Relaxed structures: SrAg2SiTe4

In SrAg2SiTe4, every Ag atom was replaced by Li, Na or Cu. Each began in the structure of SrAg2SiTe4, and the atoms and the lattice relaxed within its symmetry.

SrAg2SiTe4 (I222), relaxed in LDA (Quantum ESPRESSO):
{"group": "I222", "cell": {"a": 7.298, "b": 7.452, "c": 8.274}, "sites": [["Ag", "4i", 0, 0, 0.3291], ["Si", "2b", 0, 0.5, 0.5], ["Sr", "2d", 0, 0.5, 0], ["Te", "8k", 0.204, 0.3049, 0.6709]]}

SrAg2SiTe4 (I222), relaxed in SOGGA (VASP):
{"group": "I222", "cell": {"a": 7.373, "b": 7.471, "c": 8.308}, "sites": [["Ag", "4i", 0, 0, 0.3258], ["Si", "2b", 0, 0.5, 0.5], ["Sr", "2d", 0, 0.5, 0], ["Te", "8k", 0.2027, 0.3045, 0.67]]}

SrAg2SiTe4 (I222), relaxed in r2SCAN+D4 (VASP):
{"group": "I222", "cell": {"a": 7.521, "b": 7.639, "c": 8.455}, "sites": [["Ag", "4i", 0, 0, 0.3222], ["Si", "2d", 0, 0.5, 0], ["Sr", "2b", 0, 0.5, 0.5], ["Te", "8k", 0.1939, 0.3051, 0.8331]]}

SrAg2SiTe4 (I222), relaxed in B3PW91 (VASP):
{"group": "I222", "cell": {"a": 7.497, "b": 7.958, "c": 8.507}, "sites": [["Ag", "4i", 0, 0, 0.3126], ["Si", "2d", 0, 0.5, 0], ["Sr", "2b", 0, 0.5, 0.5], ["Te", "8k", 0.1938, 0.3144, 0.8313]]}

SrAg2SiTe4 (I222), relaxed in HSE06 (VASP):
{"group": "I222", "cell": {"a": 7.512, "b": 7.805, "c": 8.501}, "sites": [["Ag", "4i", 0, 0, 0.3058], ["Si", "2d", 0, 0.5, 0], ["Sr", "2b", 0, 0.5, 0.5], ["Te", "8k", 0.1932, 0.3108, 0.8328]]}

SrAg2SiTe4 (I222), relaxed in WC (SIESTA):
{"group": "I222", "cell": {"a": 7.519, "b": 7.562, "c": 8.321}, "sites": [["Ag", "4i", 0, 0, 0.3252], ["Si", "2b", 0, 0.5, 0.5], ["Sr", "2d", 0, 0.5, 0], ["Te", "8k", 0.2007, 0.3055, 0.671]]}

SrLi2SiTe4 (started in I222), relaxed in PBEsol (VASP):
{"group": "I-42m", "cell": {"a": 7.432, "c": 8.392}, "sites": [["Li", "4d", 0, 0.5, 0.25], ["Si", "2b", 0, 0, 0.5], ["Sr", "2a", 0, 0, 0], ["Te", "8i", 0.1977, 0.1977, 0.6692]]}

SrLi2SiTe4 (I222), relaxed in SOGGA (VASP):
{"group": "I222", "cell": {"a": 7.408, "b": 7.408, "c": 8.298}, "sites": [["Li", "4i", 0, 0, 0.2505], ["Si", "2d", 0, 0.5, 0], ["Sr", "2b", 0, 0.5, 0.5], ["Te", "8k", 0.1983, 0.3016, 0.8302]]}

SrLi2SiTe4 (I222), relaxed in HSE06 (VASP):
{"group": "I222", "cell": {"a": 7.452, "b": 7.453, "c": 8.641}, "sites": [["Li", "4i", 0, 0, 0.2498], ["Si", "2b", 0, 0.5, 0.5], ["Sr", "2d", 0, 0.5, 0], ["Te", "8k", 0.1952, 0.3048, 0.6655]]}

SrLi2SiTe4 (started in I222), relaxed in WC (SIESTA):
{"group": "I-42m", "cell": {"a": 7.506, "c": 8.33}, "sites": [["Li", "4d", 0, 0.5, 0.25], ["Si", "2b", 0, 0, 0.5], ["Sr", "2a", 0, 0, 0], ["Te", "8i", 0.1975, 0.1975, 0.671]]}

SrNa2SiTe4 (started in I222), unstable to distortion according to a learned potential, relaxed in PBEsol (VASP):
{"group": "I-42m", "cell": {"a": 8.1, "c": 8.041}, "sites": [["Na", "4d", 0, 0.5, 0.25], ["Si", "2b", 0, 0, 0.5], ["Sr", "2a", 0, 0, 0], ["Te", "8i", 0.1824, 0.1824, 0.676]]}

SrNa2SiTe4 (I222), unstable to distortion according to a learned potential, relaxed in SOGGA (VASP):
{"group": "I222", "cell": {"a": 7.983, "b": 8.063, "c": 8.064}, "sites": [["Na", "4e", 0.2494, 0.5, 0.5], ["Si", "2d", 0, 0.5, 0], ["Sr", "2c", 0, 0, 0.5], ["Te", "8k", 0.1754, 0.3165, 0.1834]]}

SrNa2SiTe4 (I222), unstable to distortion according to a learned potential, relaxed in HSE06 (VASP):
{"group": "I222", "cell": {"a": 8.167, "b": 8.168, "c": 8.213}, "sites": [["Na", "4i", 0, 0, 0.25], ["Si", "2b", 0, 0.5, 0.5], ["Sr", "2d", 0, 0.5, 0], ["Te", "8k", 0.1789, 0.3211, 0.6743]]}

SrNa2SiTe4 (started in I222), unstable to distortion according to a learned potential, relaxed in WC (SIESTA):
{"group": "I-42m", "cell": {"a": 8.119, "c": 8.02}, "sites": [["Na", "4d", 0, 0.5, 0.25], ["Si", "2b", 0, 0, 0.5], ["Sr", "2a", 0, 0, 0], ["Te", "8i", 0.1836, 0.1836, 0.6776]]}

SrCu2SiTe4 (I222), unstable to distortion according to a learned potential, relaxed in LDA (Quantum ESPRESSO):
{"group": "I222", "cell": {"a": 6.96, "b": 7.352, "c": 8.224}, "sites": [["Cu", "4i", 0, 0, 0.3474], ["Si", "2d", 0, 0.5, 0], ["Sr", "2b", 0, 0.5, 0.5], ["Te", "8k", 0.2098, 0.3008, 0.8248]]}

SrCu2SiTe4 (I222), unstable to distortion according to a learned potential, relaxed in SOGGA (VASP):
{"group": "I222", "cell": {"a": 6.975, "b": 7.446, "c": 8.277}, "sites": [["Cu", "4i", 0, 0, 0.3449], ["Si", "2d", 0, 0.5, 0], ["Sr", "2b", 0, 0.5, 0.5], ["Te", "8k", 0.2102, 0.3026, 0.8258]]}

SrCu2SiTe4 (I222), unstable to distortion according to a learned potential, relaxed in r2SCAN+D4 (VASP):
{"group": "I222", "cell": {"a": 7.014, "b": 7.789, "c": 8.466}, "sites": [["Cu", "4i", 0, 0, 0.3483], ["Si", "2d", 0, 0.5, 0], ["Sr", "2b", 0, 0.5, 0.5], ["Te", "8k", 0.2117, 0.3137, 0.8302]]}

SrCu2SiTe4 (I222), unstable to distortion according to a learned potential, relaxed in B3PW91 (VASP):
{"group": "I222", "cell": {"a": 7.033, "b": 7.986, "c": 8.52}, "sites": [["Cu", "4i", 0, 0, 0.3401], ["Si", "2d", 0, 0.5, 0], ["Sr", "2b", 0, 0.5, 0.5], ["Te", "8k", 0.2103, 0.3189, 0.8304]]}

SrCu2SiTe4 (I222), unstable to distortion according to a learned potential, relaxed in HSE06 (VASP):
{"group": "I222", "cell": {"a": 7.029, "b": 7.933, "c": 8.516}, "sites": [["Cu", "4i", 0, 0, 0.3374], ["Si", "2d", 0, 0.5, 0], ["Sr", "2b", 0, 0.5, 0.5], ["Te", "8k", 0.2095, 0.3176, 0.8309]]}

SrCu2SiTe4 (I222), unstable to distortion according to a learned potential, relaxed in WC (SIESTA):
{"group": "I222", "cell": {"a": 7.082, "b": 7.469, "c": 8.36}, "sites": [["Cu", "4i", 0, 0, 0.3465], ["Si", "2d", 0, 0.5, 0], ["Sr", "2b", 0, 0.5, 0.5], ["Te", "8k", 0.2081, 0.3012, 0.8258]]}

SrNa2SiTe4 (I222), held on the lattice of SrAg2SiTe4, relaxed in r2SCAN (VASP):
{"group": "I222", "cell": {"a": 7.513, "b": 7.761, "c": 8.527}, "sites": [["Na", "4i", 0, 0, 0.2391], ["Si", "2d", 0, 0.5, 0], ["Sr", "2b", 0, 0.5, 0.5], ["Te", "8k", 0.1926, 0.3102, 0.8366]]}

SrNa2SiTe4 (I222), held on the lattice of SrAg2SiTe4, relaxed in SOGGA (VASP):
{"group": "I222", "cell": {"a": 7.374, "b": 7.47, "c": 8.308}, "sites": [["Na", "4i", 0, 0, 0.2391], ["Si", "2b", 0, 0.5, 0.5], ["Sr", "2d", 0, 0.5, 0], ["Te", "8k", 0.1947, 0.3017, 0.6639]]}

SrNa2SiTe4 (I222), held on the lattice of SrAg2SiTe4, relaxed in HSE06 (VASP):
{"group": "I222", "cell": {"a": 7.514, "b": 7.798, "c": 8.503}, "sites": [["Na", "4i", 0, 0, 0.2408], ["Si", "2d", 0, 0.5, 0], ["Sr", "2b", 0, 0.5, 0.5], ["Te", "8k", 0.1905, 0.3116, 0.8354]]}

SrNa2SiTe4 (I222), held on the lattice of SrAg2SiTe4, relaxed in WC (SIESTA):
{"group": "I222", "cell": {"a": 7.521, "b": 7.562, "c": 8.32}, "sites": [["Na", "4i", 0, 0, 0.2423], ["Si", "2b", 0, 0.5, 0.5], ["Sr", "2d", 0, 0.5, 0], ["Te", "8k", 0.1938, 0.304, 0.667]]}
